Relaxed point defects in SbAsNAc3 (Pnma)

Each is one defect in a periodic cell, named by the atoms that it adds and removes. Nearby atoms may have rearranged, and its site needn't be the most stable one. Unless it was free, the lattice is the bulk crystal's, which may come from another functional.

As in place of one Ac atom (Ac35As13N12Sb12, charge -4), relaxed in r2SCAN+rVV10:
72
Lattice="-12.3547 0 0 0 0 -13.5361 0 -13.704 0" pbc="T T T"
Sb -4.028 -12.552 -13.406
Sb -4.015 -7.975 -13.395
Sb -4.032 -3.433 -13.395
Ac -10.614 -12.571 -12.791
Ac -10.779 -7.999 -12.481
Ac -10.777 -3.42 -12.467
Ac -6.989 -12.561 -11.557
Ac -7.023 -7.981 -11.515
Ac -7.029 -3.438 -11.491
As -0.11 -10.301 -11.095
As -0.119 -1.121 -11.086
As -0.131 -5.71 -11.03
N -9.248 -12.562 -10.783
Ac -3.347 -10.278 -10.811
Ac -3.339 -5.71 -10.786
Ac -3.353 -1.118 -10.799
N -9.289 -7.952 -10.673
N -9.303 -3.471 -10.648
N -3.098 -12.554 -9.658
Ac -9.513 -10.327 -9.555
N -3.105 -8.001 -9.603
N -3.103 -3.419 -9.605
Ac -9.516 -1.086 -9.564
Ac -9.539 -5.722 -9.447
As -6.269 -10.277 -9.27
As -6.281 -5.713 -9.2
As -6.276 -1.129 -9.22
Ac -0.833 -12.551 -8.81
Ac -0.821 -8.026 -8.753
Ac -0.825 -3.394 -8.763
Ac -4.586 -12.54 -7.765
Ac -4.607 -8.031 -7.786
Ac -4.603 -3.404 -7.792
Sb -10.219 -12.576 -7.057
Sb -10.163 -8.045 -6.92
Sb -10.159 -3.372 -6.882
Sb -2.227 -5.703 -6.651
Sb -2.12 -10.272 -6.627
Sb -2.175 -1.138 -6.642
Ac -7.761 -5.706 -5.745
Ac -7.715 -0.973 -5.714
Ac -7.77 -10.434 -5.62
Ac -11.5 -5.732 -4.815
As -5.651 -12.496 -4.602
Ac -11.517 -0.974 -4.604
Ac -11.333 -10.547 -4.455
As -6.027 -7.968 -4.304
As -6.076 -3.411 -4.276
Ac -2.703 -12.539 -4.044
Ac -2.801 -8.025 -4.043
Ac -2.853 -3.377 -4.034
N -9.27 -1.376 -3.957
N -9.198 -9.91 -3.949
N -9.253 -5.688 -3.932
As -9.019 -13.2 -3.393
N -3.078 -5.701 -2.854
N -3.156 -1.159 -2.855
N -3.114 -10.229 -2.842
Ac -8.978 -7.933 -2.681
Ac -9.017 -3.476 -2.714
As -12.251 -7.996 -2.453
As -12.273 -3.417 -2.486
As -0.111 -12.575 -2.214
Ac -5.411 -10.347 -2.124
Ac -5.474 -0.987 -2.138
Ac -5.328 -5.701 -2.023
Ac -1.57 -5.704 -1.061
Ac -1.655 -10.258 -0.981
Ac -1.7 -1.162 -0.995
Sb -8.337 -10.213 -0.081
Sb -8.395 -5.687 -0.089
Sb -8.341 -1.223 -0.048

As in place of one Ac atom (Ac35As13N12Sb12, charge +1, atomic moments summing to 0.5 μB), loosely relaxed in r2SCAN+rVV10:
72
Lattice="-12.3547 0 0 0 0 -13.5361 0 -13.704 0" pbc="T T T"
Sb -3.978 -12.562 -13.389
Sb -3.978 -7.999 -13.369
Sb -3.967 -3.42 -13.397
Ac -10.726 -12.551 -12.675
Ac -10.833 -3.441 -12.468
Ac -10.796 -7.987 -12.444
Ac -7.005 -12.528 -11.559
Ac -7.05 -7.997 -11.507
Ac -6.99 -3.441 -11.545
As -0.1 -10.307 -11.062
As -0.086 -1.12 -11.056
As -0.087 -5.699 -10.965
N -9.268 -12.596 -10.757
Ac -3.309 -10.286 -10.811
Ac -3.3 -5.693 -10.816
Ac -3.309 -1.135 -10.827
N -9.264 -3.412 -10.689
N -9.32 -7.971 -10.592
N -3.067 -12.561 -9.62
N -3.059 -8 -9.608
N -3.084 -3.411 -9.618
Ac -9.54 -10.346 -9.549
Ac -9.488 -5.631 -9.478
Ac -9.517 -1.103 -9.494
As -6.275 -5.699 -9.274
As -6.286 -1.133 -9.287
As -6.299 -10.279 -9.204
Ac -0.808 -12.568 -8.799
Ac -0.828 -8.012 -8.772
Ac -0.825 -3.4 -8.742
Ac -4.575 -12.584 -7.803
Ac -4.573 -7.978 -7.823
Ac -4.589 -3.408 -7.832
Sb -10.072 -12.56 -6.856
Sb -10.033 -8.15 -6.786
Sb -10.114 -3.393 -6.844
Sb -2.178 -10.268 -6.637
Sb -2.214 -5.707 -6.642
Sb -2.163 -1.138 -6.607
Ac -7.63 -10.292 -5.88
Ac -7.701 -5.695 -5.721
Ac -7.671 -1.097 -5.681
N -9.559 -9.163 -4.92
Ac -11.563 -5.69 -4.79
Ac -11.651 -10.37 -4.746
Ac -11.525 -1.038 -4.64
As -5.97 -12.522 -4.42
As -6.079 -8.018 -4.24
As -6.093 -3.435 -4.236
Ac -2.854 -12.557 -4.036
Ac -2.87 -8.012 -4.043
Ac -2.873 -3.413 -4.037
N -9.269 -5.738 -3.944
N -9.207 -1.289 -3.803
N -3.114 -1.158 -2.856
N -3.106 -10.263 -2.849
Ac -9.052 -7.905 -2.756
N -3.081 -5.717 -2.843
Ac -9.02 -3.59 -2.678
As -8.738 -13.673 -2.574
As -12.269 -8.002 -2.517
As -12.236 -3.421 -2.511
As -12.325 -12.56 -2.445
Ac -5.388 -10.323 -2.008
Ac -5.322 -5.731 -1.955
Ac -5.378 -1.084 -2.009
Ac -1.565 -5.723 -1.064
Ac -1.602 -10.278 -1.043
Ac -1.613 -1.135 -1.047
Sb -8.403 -10.244 -0.163
Sb -8.442 -1.221 -0.157
Sb -8.424 -5.726 -0.094

As in place of one Ac atom (Ac35As13N12Sb12, charge -1, atomic moments summing to 0.5 μB), loosely relaxed in r2SCAN+rVV10:
72
Lattice="-12.3547 0 0 0 0 -13.5361 0 -13.704 0" pbc="T T T"
Sb -3.893 -12.56 -13.396
Sb -3.887 -7.98 -13.4
Sb -3.923 -3.42 -13.403
Ac -10.832 -8.039 -12.485
Ac -10.816 -3.348 -12.438
As -10.219 -13.17 -12.223
Ac -6.919 -12.55 -11.624
Ac -7.024 -7.983 -11.564
Ac -6.992 -3.466 -11.52
As -0.152 -10.221 -10.956
As -0.095 -5.692 -11.013
As -0.179 -1.198 -10.886
N -9.212 -12.665 -10.765
Ac -3.317 -10.249 -10.824
Ac -3.315 -5.705 -10.805
Ac -3.331 -1.163 -10.817
N -9.293 -8.001 -10.716
N -9.26 -3.433 -10.687
N -3.128 -12.561 -9.648
Ac -9.562 -10.32 -9.639
N -3.127 -7.972 -9.611
N -3.123 -3.449 -9.598
Ac -9.511 -5.734 -9.513
Ac -9.517 -1.202 -9.496
As -6.318 -10.286 -9.319
As -6.296 -5.714 -9.277
As -6.285 -1.14 -9.318
Ac -0.844 -12.55 -8.836
Ac -0.861 -7.996 -8.741
Ac -0.863 -3.433 -8.712
Ac -4.632 -12.559 -7.87
Ac -4.645 -8.006 -7.836
Ac -4.642 -3.423 -7.825
Sb -10.118 -12.558 -6.983
Sb -10.097 -8.005 -6.939
Sb -10.094 -3.442 -6.894
Sb -2.283 -10.277 -6.642
Sb -2.269 -5.716 -6.598
Sb -2.284 -1.13 -6.636
Ac -7.769 -10.317 -5.669
Ac -7.733 -5.715 -5.684
Ac -7.757 -1.088 -5.632
Ac -11.54 -10.278 -4.849
Ac -11.522 -5.728 -4.8
Ac -11.521 -1.128 -4.84
As -6.128 -12.547 -4.157
As -6.089 -8.011 -4.223
As -6.099 -3.411 -4.204
Ac -2.897 -12.541 -4.072
Ac -2.863 -8.016 -4.011
Ac -2.87 -3.411 -4.023
N -9.31 -10.302 -3.895
N -9.272 -5.712 -3.915
N -9.294 -1.103 -3.873
As -12.344 -12.564 -2.753
N -3.039 -10.283 -2.814
N -3.082 -5.7 -2.832
N -3.069 -1.126 -2.815
Ac -9.041 -8.015 -2.703
Ac -9.071 -3.438 -2.728
Ac -9.161 -12.522 -2.552
As -12.251 -8.005 -2.529
As -12.265 -3.406 -2.542
Ac -5.331 -5.716 -1.961
Ac -5.299 -1.128 -1.959
Ac -5.304 -10.277 -1.935
Ac -1.544 -5.701 -1.062
Ac -1.493 -1.068 -1.061
Ac -1.465 -10.348 -1.048
Sb -8.313 -10.213 -0.116
Sb -8.437 -5.67 -0.129
Sb -8.382 -1.14 -0.079

Ac in place of one N atom (Ac37As12N11Sb12, charge +2, atomic moments summing to 0.8 μB), relaxed in r2SCAN+rVV10:
72
Lattice="-12.3547 0 0 0 0 -13.5361 0 -13.704 0" pbc="T T T"
Sb -3.997 -12.564 -13.37
Sb -3.9 -7.995 -13.402
Sb -3.905 -3.425 -13.4
Ac -11.096 -12.537 -13.107
Ac -10.809 -7.975 -12.495
Ac -10.809 -3.433 -12.492
Ac -6.953 -12.556 -11.656
Ac -6.925 -7.931 -11.727
Ac -6.934 -3.48 -11.723
As -12.351 -10.325 -11.001
As -0.052 -5.71 -10.974
As -12.352 -1.097 -10.974
Ac -3.282 -10.287 -10.803
Ac -3.25 -5.706 -10.821
Ac -3.283 -1.133 -10.807
N -9.199 -7.865 -10.738
N -9.206 -3.553 -10.729
Ac -10.542 -12.556 -10.022
N -3.209 -12.563 -9.564
N -3.068 -8.01 -9.618
N -3.068 -3.415 -9.619
Ac -9.45 -5.713 -9.482
As -6.234 -10.24 -9.415
As -6.245 -5.705 -9.408
As -6.237 -1.171 -9.426
Ac -9.274 -9.699 -9.305
Ac -9.279 -1.723 -9.29
Ac -0.848 -8.014 -8.706
Ac -0.851 -3.41 -8.706
Ac -1.101 -12.573 -8.472
Ac -4.637 -7.968 -7.876
Ac -4.64 -3.445 -7.875
Ac -4.801 -12.565 -7.846
Sb -10.042 -12.572 -6.877
Sb -10.131 -7.913 -6.805
Sb -10.133 -3.514 -6.795
Sb -2.344 -10.24 -6.578
Sb -2.246 -5.708 -6.637
Sb -2.355 -1.178 -6.575
Ac -7.695 -10.254 -5.667
Ac -7.697 -1.169 -5.661
Ac -7.728 -5.712 -5.643
Ac -11.511 -10.273 -4.758
Ac -11.516 -1.146 -4.756
Ac -11.559 -5.72 -4.677
As -6.087 -12.562 -4.253
As -6.094 -7.988 -4.199
As -6.093 -3.436 -4.201
Ac -2.912 -12.559 -4.061
Ac -2.892 -7.975 -4.044
Ac -2.896 -3.445 -4.046
N -9.239 -10.283 -3.923
N -9.269 -5.711 -3.883
N -9.243 -1.136 -3.918
N -3.124 -10.292 -2.853
N -3.128 -1.131 -2.851
Ac -8.972 -12.564 -2.771
N -3.081 -5.713 -2.844
Ac -9.048 -7.998 -2.698
Ac -9.052 -3.428 -2.701
As -12.233 -12.564 -2.538
As -12.263 -8.013 -2.5
As -12.262 -3.408 -2.504
Ac -5.362 -10.275 -1.979
Ac -5.338 -5.708 -1.969
Ac -5.365 -1.149 -1.978
Ac -1.619 -10.257 -1.082
Ac -1.557 -5.714 -1.062
Ac -1.614 -1.167 -1.092
Sb -8.443 -5.705 -0.198
Sb -8.493 -10.317 -0.086
Sb -8.499 -1.081 -0.08

Ac in place of one N atom (Ac37As12N11Sb12, charge +4), loosely relaxed in r2SCAN+rVV10:
72
Lattice="-12.3547 0 0 0 0 -13.5361 0 -13.704 0" pbc="T T T"
Sb -3.561 -12.555 -13.394
Sb -8.518 -10.451 -13.415
Sb -3.945 -8.012 -13.373
Sb -3.937 -3.4 -13.368
Sb -8.519 -0.96 -13.407
Ac -0.081 -12.572 -13.067
Ac -10.805 -8.019 -12.408
Ac -10.807 -3.404 -12.41
Ac -6.341 -12.559 -11.642
Ac -6.969 -7.954 -11.641
Ac -6.969 -3.466 -11.644
Ac -9.842 -12.554 -11.108
As -0.044 -5.714 -10.947
As -12.195 -10.41 -10.825
Ac -3.145 -10.214 -10.76
Ac -3.236 -5.708 -10.82
As -12.19 -1.015 -10.823
Ac -3.144 -1.205 -10.75
N -9.236 -7.916 -10.643
N -9.236 -3.511 -10.646
N -3.112 -12.561 -9.632
N -3.011 -7.97 -9.594
N -3.013 -3.448 -9.592
As -6.185 -10.265 -9.44
Ac -9.44 -5.713 -9.443
As -6.237 -5.708 -9.389
As -6.186 -1.157 -9.44
Ac -9.285 -9.783 -9.167
Ac -9.286 -1.644 -9.178
Ac -0.871 -12.56 -8.565
Ac -0.807 -7.948 -8.648
Ac -0.809 -3.472 -8.648
Ac -4.659 -12.562 -7.878
Ac -4.632 -7.979 -7.893
Ac -4.631 -3.441 -7.888
Sb -10.015 -12.561 -7.19
Sb -10.067 -7.919 -6.753
Sb -10.06 -3.506 -6.746
Sb -2.299 -10.252 -6.635
Sb -2.272 -5.71 -6.643
Sb -2.293 -1.165 -6.633
Ac -7.733 -10.326 -5.57
Ac -7.709 -5.714 -5.59
Ac -7.725 -1.089 -5.571
Ac -11.53 -10.302 -4.812
Ac -11.53 -1.115 -4.819
Ac -11.562 -5.713 -4.739
As -6.155 -12.56 -4.074
Ac -2.981 -12.56 -4.113
As -6.157 -8.011 -4.12
Ac -2.98 -7.924 -4.126
Ac -2.98 -3.491 -4.13
As -6.158 -3.412 -4.126
N -9.3 -10.342 -3.852
N -9.299 -1.075 -3.858
N -9.281 -5.709 -3.839
N -3.229 -10.237 -2.933
N -3.144 -5.708 -2.853
N -3.237 -1.181 -2.932
As -0.022 -12.562 -2.693
Ac -9.115 -7.982 -2.673
Ac -9.115 -3.439 -2.674
As -12.298 -7.967 -2.638
As -12.304 -3.452 -2.634
Ac -9.153 -12.565 -2.548
Ac -5.417 -10.253 -1.962
Ac -5.425 -1.165 -1.964
Ac -5.379 -5.708 -1.915
Ac -1.667 -10.11 -1.286
Ac -1.674 -1.308 -1.289
Ac -1.575 -5.713 -1.109
Sb -8.49 -5.708 -0.137

Ac in place of one N atom (Ac37As12N11Sb12, charge +6), loosely relaxed in r2SCAN+rVV10:
72
Lattice="-12.3547 0 0 0 0 -13.5361 0 -13.704 0" pbc="T T T"
Sb -3.602 -12.56 -13.475
Sb -3.961 -8.01 -13.371
Sb -3.963 -3.406 -13.364
Sb -8.624 -10.527 -13.34
Sb -8.629 -0.889 -13.342
Ac -11.507 -12.562 -13.215
Ac -10.852 -7.986 -12.444
Ac -10.848 -3.439 -12.448
Ac -6.297 -12.568 -11.807
Ac -6.995 -7.953 -11.668
Ac -6.992 -3.475 -11.671
As -0.09 -5.712 -10.947
As -12.099 -0.941 -10.851
As -12.105 -10.478 -10.844
Ac -3.141 -10.239 -10.787
Ac -3.279 -5.712 -10.815
Ac -3.139 -1.182 -10.782
N -9.27 -7.851 -10.678
N -9.27 -3.574 -10.678
Ac -9.583 -12.549 -10.576
N -3.15 -12.561 -9.667
N -3.068 -8.018 -9.607
N -3.06 -3.408 -9.609
As -6.345 -10.349 -9.498
As -6.333 -1.086 -9.497
Ac -9.482 -5.71 -9.433
As -6.276 -5.71 -9.375
Ac -9.39 -9.582 -9.126
Ac -9.383 -1.83 -9.144
Ac -0.9 -12.564 -8.599
Ac -0.867 -7.958 -8.639
Ac -0.864 -3.468 -8.643
Ac -4.697 -12.564 -7.904
Ac -4.684 -8.019 -7.902
Ac -4.674 -3.403 -7.899
Sb -10.014 -12.563 -7.191
Sb -10.154 -7.854 -6.674
Sb -2.34 -5.714 -6.671
Sb -10.149 -3.553 -6.677
Sb -2.306 -10.269 -6.634
Sb -2.303 -1.146 -6.634
Ac -7.725 -10.294 -5.628
Ac -7.727 -5.71 -5.604
Ac -7.724 -1.122 -5.63
Ac -11.532 -10.284 -4.784
Ac -11.533 -1.131 -4.788
Ac -11.614 -5.706 -4.632
As -6.138 -12.56 -4.164
As -6.145 -8.007 -4.167
As -6.145 -3.411 -4.17
Ac -2.984 -12.562 -4.107
Ac -2.959 -7.937 -4.123
Ac -2.957 -3.477 -4.127
N -9.281 -10.348 -3.893
N -9.281 -1.067 -3.895
N -9.289 -5.706 -3.818
N -3.205 -10.241 -2.913
N -3.105 -5.706 -2.864
N -3.206 -1.18 -2.907
Ac -9.001 -12.565 -2.669
Ac -9.092 -7.97 -2.684
Ac -9.089 -3.452 -2.68
As -0.002 -12.561 -2.614
As -12.274 -8.012 -2.543
As -12.27 -3.405 -2.537
Ac -5.401 -10.245 -2.006
Ac -5.403 -1.176 -2.005
Ac -5.36 -5.709 -1.949
Ac -1.691 -10.132 -1.201
Ac -1.687 -1.283 -1.199
Ac -1.592 -5.708 -1.074
Sb -8.47 -5.712 -0.164

Ac in place of one N atom (Ac37As12N11Sb12, charge +3, atomic moments summing to 1.2 μB), loosely relaxed in r2SCAN+rVV10:
72
Lattice="-12.3547 0 0 0 0 -13.5361 0 -13.704 0" pbc="T T T"
Sb -3.957 -12.562 -13.386
Sb -3.904 -7.996 -13.405
Sb -3.905 -3.42 -13.404
Ac -11.086 -12.559 -13.133
Ac -10.815 -7.984 -12.482
Ac -10.811 -3.436 -12.485
Ac -6.93 -7.932 -11.708
Ac -6.932 -3.491 -11.713
Ac -6.897 -12.562 -11.644
As -12.348 -10.329 -10.995
As -0.058 -5.711 -10.972
As -12.343 -1.093 -10.986
Ac -3.272 -10.275 -10.795
Ac -3.256 -5.71 -10.819
Ac -3.265 -1.141 -10.792
N -9.207 -7.865 -10.723
N -9.208 -3.556 -10.723
Ac -10.517 -12.557 -10.032
N -3.192 -12.56 -9.574
N -3.06 -8.007 -9.615
N -3.062 -3.418 -9.62
Ac -9.453 -5.712 -9.474
As -6.229 -10.238 -9.421
As -6.25 -5.708 -9.401
As -6.23 -1.179 -9.425
Ac -9.278 -9.694 -9.289
Ac -9.283 -1.725 -9.292
Ac -0.841 -8.01 -8.701
Ac -0.844 -3.411 -8.705
Ac -1.071 -12.565 -8.497
Ac -4.782 -12.561 -7.858
Ac -4.637 -7.968 -7.879
Ac -4.636 -3.452 -7.877
Sb -10.043 -12.569 -6.867
Sb -10.136 -7.913 -6.781
Sb -10.135 -3.508 -6.775
Sb -2.33 -10.249 -6.585
Sb -2.245 -5.708 -6.649
Sb -2.332 -1.169 -6.586
Ac -7.698 -10.254 -5.658
Ac -7.7 -1.16 -5.657
Ac -7.73 -5.716 -5.634
Ac -11.516 -10.277 -4.767
Ac -11.527 -1.138 -4.768
Ac -11.573 -5.718 -4.676
As -6.089 -12.558 -4.233
As -6.092 -7.989 -4.196
As -6.095 -3.431 -4.204
Ac -2.897 -7.967 -4.063
Ac -2.899 -3.447 -4.069
Ac -2.921 -12.561 -4.048
N -9.248 -10.287 -3.919
N -9.279 -5.707 -3.873
N -9.256 -1.133 -3.922
N -3.146 -10.276 -2.86
N -3.082 -5.708 -2.856
N -3.145 -1.145 -2.855
Ac -8.984 -12.567 -2.772
Ac -9.046 -7.987 -2.704
Ac -9.045 -3.429 -2.694
As -12.265 -12.558 -2.538
As -12.264 -8.025 -2.503
As -12.261 -3.397 -2.508
Ac -5.379 -10.264 -1.978
Ac -5.339 -5.71 -1.973
Ac -5.384 -1.156 -1.98
Ac -1.645 -10.238 -1.094
Ac -1.562 -5.709 -1.072
Ac -1.638 -1.178 -1.097
Sb -8.437 -5.716 -0.187
Sb -8.5 -10.327 -0.081
Sb -8.494 -1.089 -0.083

Ac in place of one N atom (Ac37As12N11Sb12, charge +1, atomic moments summing to 0.4 μB), relaxed in r2SCAN+rVV10:
72
Lattice="-12.3547 0 0 0 0 -13.5361 0 -13.704 0" pbc="T T T"
Sb -4.008 -12.566 -13.364
Sb -3.893 -7.99 -13.404
Sb -3.892 -3.427 -13.4
Ac -11.028 -12.551 -13.001
Ac -10.809 -8.008 -12.488
Ac -10.806 -3.405 -12.487
Ac -6.927 -7.938 -11.719
Ac -6.928 -3.475 -11.718
Ac -7.047 -12.559 -11.641
As -0.055 -10.329 -11.016
As -0.055 -5.712 -10.989
As -0.054 -1.094 -11.005
Ac -3.314 -10.293 -10.805
Ac -3.254 -5.706 -10.812
Ac -3.313 -1.125 -10.806
N -9.2 -7.882 -10.735
N -9.202 -3.532 -10.73
Ac -10.607 -12.555 -9.969
N -3.242 -12.563 -9.562
N -3.081 -8.008 -9.618
N -3.078 -3.418 -9.616
Ac -9.459 -5.711 -9.503
As -6.249 -10.234 -9.401
As -6.251 -5.708 -9.401
As -6.251 -1.18 -9.41
Ac -9.292 -9.735 -9.305
Ac -9.297 -1.682 -9.297
Ac -0.847 -8.036 -8.724
Ac -0.847 -3.389 -8.723
Ac -1.129 -12.567 -8.473
Ac -4.639 -7.969 -7.87
Ac -4.643 -3.447 -7.872
Ac -4.822 -12.566 -7.839
Sb -9.986 -12.562 -6.832
Sb -10.137 -7.905 -6.817
Sb -10.143 -3.516 -6.815
Sb -2.357 -10.237 -6.572
Sb -2.244 -5.71 -6.648
Sb -2.363 -1.186 -6.575
Ac -7.682 -10.248 -5.659
Ac -7.686 -1.176 -5.657
Ac -7.727 -5.71 -5.649
Ac -11.506 -10.277 -4.783
Ac -11.513 -1.141 -4.78
Ac -11.558 -5.717 -4.686
As -6.074 -12.561 -4.25
As -6.084 -7.975 -4.199
As -6.077 -3.446 -4.206
Ac -2.887 -12.558 -4.051
Ac -2.883 -7.984 -4.035
Ac -2.881 -3.433 -4.038
N -9.242 -10.267 -3.93
N -9.267 -5.716 -3.896
N -9.246 -1.154 -3.929
N -3.103 -1.133 -2.852
Ac -8.992 -12.565 -2.777
N -3.105 -10.291 -2.848
N -3.072 -5.714 -2.841
Ac -9.043 -8.001 -2.702
Ac -9.047 -3.423 -2.709
As -12.228 -12.559 -2.539
As -12.257 -8.013 -2.504
As -12.257 -3.405 -2.505
Ac -5.347 -10.282 -1.974
Ac -5.328 -5.705 -1.969
Ac -5.346 -1.144 -1.972
Ac -1.59 -10.266 -1.07
Ac -1.545 -5.71 -1.063
Ac -1.586 -1.151 -1.081
Sb -8.449 -5.707 -0.186
Sb -8.43 -10.291 -0.144
Sb -8.426 -1.124 -0.15

Ac in place of one N atom (Ac37As12N11Sb12, charge +5, atomic moments summing to 0.5 μB), loosely relaxed in r2SCAN+rVV10:
72
Lattice="-12.3547 0 0 0 0 -13.5361 0 -13.704 0" pbc="T T T"
Sb -3.512 -12.56 -13.443
Sb -8.48 -10.446 -13.403
Sb -3.951 -8.001 -13.361
Sb -3.952 -3.409 -13.356
Sb -8.495 -0.968 -13.4
Ac -0.118 -12.575 -12.997
Ac -10.801 -8.006 -12.418
Ac -10.807 -3.417 -12.416
Ac -6.249 -12.563 -11.656
Ac -6.968 -7.942 -11.633
Ac -6.967 -3.48 -11.634
Ac -9.746 -12.55 -11.146
As -0.053 -5.715 -10.953
As -12.184 -10.408 -10.825
Ac -3.243 -5.707 -10.807
As -12.181 -1.015 -10.815
Ac -3.151 -10.196 -10.745
Ac -3.153 -1.226 -10.745
N -9.244 -7.906 -10.641
N -9.244 -3.515 -10.643
N -3.131 -12.564 -9.661
N -3.024 -7.979 -9.591
N -3.017 -3.438 -9.584
As -6.21 -10.283 -9.448
Ac -9.453 -5.709 -9.438
As -6.247 -5.712 -9.366
As -6.21 -1.143 -9.448
Ac -9.31 -9.762 -9.167
Ac -9.311 -1.659 -9.174
Ac -0.878 -12.559 -8.571
Ac -0.817 -7.948 -8.636
Ac -0.811 -3.477 -8.634
Ac -4.656 -12.563 -7.878
Ac -4.644 -7.988 -7.883
Ac -4.646 -3.435 -7.882
Sb -10.019 -12.564 -7.202
Sb -10.073 -7.915 -6.737
Sb -2.285 -5.71 -6.653
Sb -10.072 -3.503 -6.739
Sb -2.297 -10.257 -6.631
Sb -2.294 -1.16 -6.634
Ac -7.732 -10.335 -5.568
Ac -7.705 -5.709 -5.603
Ac -7.735 -1.082 -5.569
Ac -11.542 -10.301 -4.814
Ac -11.537 -1.119 -4.816
Ac -11.569 -5.706 -4.742
As -6.146 -12.561 -4.07
Ac -2.978 -12.557 -4.098
As -6.152 -8.008 -4.142
Ac -2.977 -7.921 -4.144
Ac -2.978 -3.499 -4.144
As -6.152 -3.409 -4.144
N -9.314 -10.353 -3.86
N -9.311 -1.06 -3.855
N -9.281 -5.713 -3.848
N -3.226 -10.219 -2.933
N -3.139 -5.709 -2.86
N -3.234 -1.198 -2.935
Ac -9.099 -7.975 -2.681
Ac -9.101 -3.451 -2.689
As -0.033 -12.563 -2.64
As -12.281 -7.964 -2.636
As -12.284 -3.453 -2.634
Ac -9.137 -12.56 -2.535
Ac -5.425 -10.237 -1.979
Ac -5.428 -1.183 -1.981
Ac -5.38 -5.707 -1.924
Ac -1.68 -10.05 -1.284
Ac -1.688 -1.368 -1.289
Ac -1.576 -5.708 -1.111
Sb -8.484 -5.709 -0.142

Ac in place of one N atom (Ac37As12N11Sb12, charge -1, atomic moments summing to 0.4 μB), loosely relaxed in r2SCAN+rVV10:
72
Lattice="-12.3547 0 0 0 0 -13.5361 0 -13.704 0" pbc="T T T"
Sb -4.001 -12.566 -13.355
Sb -3.886 -7.993 -13.398
Sb -3.889 -3.424 -13.397
Ac -11.042 -12.562 -12.997
Ac -10.806 -8.028 -12.473
Ac -10.797 -3.379 -12.47
Ac -6.939 -7.944 -11.712
Ac -6.937 -3.465 -11.712
Ac -7.091 -12.557 -11.642
As -0.062 -10.316 -10.983
As -0.054 -5.711 -10.977
As -0.078 -1.101 -11.005
Ac -3.32 -10.291 -10.809
Ac -3.258 -5.699 -10.826
Ac -3.321 -1.115 -10.815
N -9.198 -7.897 -10.725
N -9.198 -3.517 -10.72
Ac -10.608 -12.575 -9.991
N -3.237 -12.561 -9.563
N -3.082 -7.996 -9.617
N -3.075 -3.423 -9.618
Ac -9.46 -5.715 -9.495
As -6.24 -10.23 -9.415
As -6.246 -5.701 -9.411
As -6.239 -1.18 -9.414
Ac -9.296 -9.762 -9.286
Ac -9.289 -1.667 -9.264
Ac -0.852 -8.028 -8.723
Ac -0.844 -3.38 -8.733
Ac -1.119 -12.56 -8.48
Ac -4.642 -7.96 -7.877
Ac -4.637 -3.44 -7.875
Ac -4.818 -12.553 -7.846
Sb -9.991 -12.557 -6.836
Sb -10.137 -7.903 -6.827
Sb -10.142 -3.53 -6.824
Sb -2.367 -10.235 -6.578
Sb -2.239 -5.703 -6.636
Sb -2.357 -1.182 -6.568
Ac -7.687 -10.25 -5.651
Ac -7.727 -5.72 -5.644
Ac -7.683 -1.177 -5.646
Ac -11.506 -10.281 -4.801
Ac -11.506 -1.151 -4.804
Ac -11.548 -5.72 -4.7
As -6.076 -12.562 -4.228
As -6.087 -7.98 -4.179
As -6.08 -3.453 -4.192
Ac -2.878 -12.558 -4.057
Ac -2.883 -7.983 -4.038
Ac -2.88 -3.427 -4.041
N -9.254 -10.267 -3.937
N -9.266 -5.717 -3.896
N -9.252 -1.154 -3.938
N -3.098 -10.29 -2.85
N -3.097 -1.133 -2.852
Ac -8.999 -12.568 -2.764
N -3.071 -5.712 -2.835
Ac -9.048 -8.008 -2.695
Ac -9.048 -3.426 -2.701
As -12.235 -12.558 -2.563
As -12.263 -8.01 -2.517
As -12.263 -3.411 -2.523
Ac -5.34 -10.284 -1.957
Ac -5.322 -5.707 -1.96
Ac -5.339 -1.138 -1.959
Ac -1.581 -10.277 -1.076
Ac -1.536 -5.713 -1.066
Ac -1.574 -1.156 -1.083
Sb -8.422 -10.287 -0.176
Sb -8.459 -5.708 -0.183
Sb -8.411 -1.133 -0.186
